Relaxed structures: Au2HgGeTe4

In Au2HgGeTe4, every Ge atom was replaced by Si, Sn or Pb. Each began in the structure of Au2HgGeTe4, and the atoms and the lattice relaxed within its symmetry.

Au2HgGeTe4 (I-42m), relaxed in LDA (GPAW):
{"group": "I-42m", "cell": {"a": 6.276, "c": 12.19}, "sites": [["Au", "4d", 0, 0.5, 0.25], ["Ge", "2b", 0, 0, 0.5], ["Hg", "2a", 0, 0, 0], ["Te", "8i", 0.2384, 0.2384, 0.6296]]}

Au2HgGeTe4 (I-42m), relaxed in OFR2 (VASP):
{"group": "I-42m", "cell": {"a": 6.354, "c": 12.27}, "sites": [["Au", "4d", 0, 0.5, 0.25], ["Ge", "2b", 0, 0, 0.5], ["Hg", "2a", 0, 0, 0], ["Te", "8i", 0.2358, 0.2358, 0.6293]]}

Au2HgGeTe4 (I-42m), relaxed in r2SCAN+SOC (our DFT code):
{"group": "I-42m", "cell": {"a": 6.376, "c": 12.397}, "sites": [["Au", "4d", 0, 0.5, 0.25], ["Ge", "2b", 0, 0, 0.5], ["Hg", "2a", 0, 0, 0], ["Te", "8i", 0.2367, 0.2367, 0.6292]]}

Au2HgGeTe4 (I-42m), relaxed in vdW-DF (SIESTA):
{"group": "I-42m", "cell": {"a": 6.591, "c": 12.806}, "sites": [["Au", "4d", 0, 0.5, 0.25], ["Ge", "2b", 0, 0, 0.5], ["Hg", "2a", 0, 0, 0], ["Te", "8i", 0.2384, 0.2384, 0.6284]]}

Au2HgSiTe4 (I-42m), relaxed in r2SCAN+SOC (our DFT code):
{"group": "I-42m", "cell": {"a": 6.337, "c": 12.25}, "sites": [["Au", "4d", 0, 0.5, 0.25], ["Hg", "2a", 0, 0, 0], ["Si", "2b", 0, 0, 0.5], ["Te", "8i", 0.2293, 0.2293, 0.6259]]}

Au2HgSnTe4 (I-42m), relaxed in r2SCAN+SOC (our DFT code):
{"group": "I-42m", "cell": {"a": 6.454, "c": 12.723}, "sites": [["Au", "4d", 0, 0.5, 0.25], ["Hg", "2a", 0, 0, 0], ["Sn", "2b", 0, 0, 0.5], ["Te", "8i", 0.2486, 0.2486, 0.6338]]}

Au2HgPbTe4 (I-42m), relaxed in PBEsol (our DFT code):
{"group": "I-42m", "cell": {"a": 6.479, "c": 12.718}, "sites": [["Au", "4d", 0, 0.5, 0.25], ["Hg", "2a", 0, 0, 0], ["Pb", "2b", 0, 0, 0.5], ["Te", "8i", 0.2406, 0.2406, 0.1386]]}

Au2HgPbTe4 (I-42m), relaxed in LDA (GPAW):
{"group": "I-42m", "cell": {"a": 6.399, "c": 12.598}, "sites": [["Au", "4d", 0, 0.5, 0.25], ["Hg", "2a", 0, 0, 0], ["Pb", "2b", 0, 0, 0.5], ["Te", "8i", 0.2407, 0.2407, 0.138]]}

Au2HgPbTe4 (I-42m), relaxed in OFR2 (VASP):
{"group": "I-42m", "cell": {"a": 6.488, "c": 12.699}, "sites": [["Au", "4d", 0, 0.5, 0.25], ["Hg", "2a", 0, 0, 0], ["Pb", "2b", 0, 0, 0.5], ["Te", "8i", 0.2416, 0.2416, 0.1383]]}

Au2HgPbTe4 (I-42m), relaxed in r2SCAN+SOC (our DFT code):
{"group": "I-42m", "cell": {"a": 6.517, "c": 12.806}, "sites": [["Au", "4d", 0, 0.5, 0.25], ["Hg", "2a", 0, 0, 0], ["Pb", "2b", 0, 0, 0.5], ["Te", "8i", 0.2411, 0.2411, 0.1382]]}

Au2HgPbTe4 (I-42m), relaxed in HSE06 (our DFT code):
{"group": "I-42m", "cell": {"a": 6.513, "c": 12.828}, "sites": [["Au", "4d", 0, 0.5, 0.25], ["Hg", "2a", 0, 0, 0], ["Pb", "2b", 0, 0, 0.5], ["Te", "8i", 0.2454, 0.2454, 0.1359]]}

Au2HgPbTe4 (I-42m), relaxed in vdW-DF (SIESTA):
{"group": "I-42m", "cell": {"a": 6.788, "c": 12.952}, "sites": [["Au", "4d", 0, 0.5, 0.25], ["Hg", "2a", 0, 0, 0], ["Pb", "2b", 0, 0, 0.5], ["Te", "8i", 0.2396, 0.2396, 0.1378]]}

Au2HgPbTe4 (I-42m), held on the lattice of Au2HgGeTe4, relaxed in r2SCAN (our DFT code):
{"group": "I-42m", "cell": {"a": 6.395, "c": 12.396}, "sites": [["Au", "4d", 0, 0.5, 0.25], ["Hg", "2a", 0, 0, 0], ["Pb", "2b", 0, 0, 0.5], ["Te", "8i", 0.2417, 0.2417, 0.1372]]}

Au2HgPbTe4 (I-42m), held on the lattice of Au2HgGeTe4, relaxed in PBEsol (our DFT code):
{"group": "I-42m", "cell": {"a": 6.35, "c": 12.292}, "sites": [["Au", "4d", 0, 0.5, 0.25], ["Hg", "2a", 0, 0, 0], ["Pb", "2b", 0, 0, 0.5], ["Te", "8i", 0.2406, 0.2406, 0.1377]]}

Au2HgPbTe4 (I-42m), held on the lattice of Au2HgGeTe4, relaxed in r2SCAN+SOC (our DFT code):
{"group": "I-42m", "cell": {"a": 6.376, "c": 12.396}, "sites": [["Au", "4d", 0, 0.5, 0.25], ["Hg", "2a", 0, 0, 0], ["Pb", "2b", 0, 0, 0.5], ["Te", "8i", 0.2413, 0.2413, 0.1373]]}

Au2HgPbTe4 (I-42m), held on the lattice of Au2HgGeTe4, relaxed in HSE06 (our DFT code):
{"group": "I-42m", "cell": {"a": 6.367, "c": 12.461}, "sites": [["Au", "4d", 0, 0.5, 0.25], ["Hg", "2a", 0, 0, 0], ["Pb", "2b", 0, 0, 0.5], ["Te", "8i", 0.2449, 0.2449, 0.1354]]}
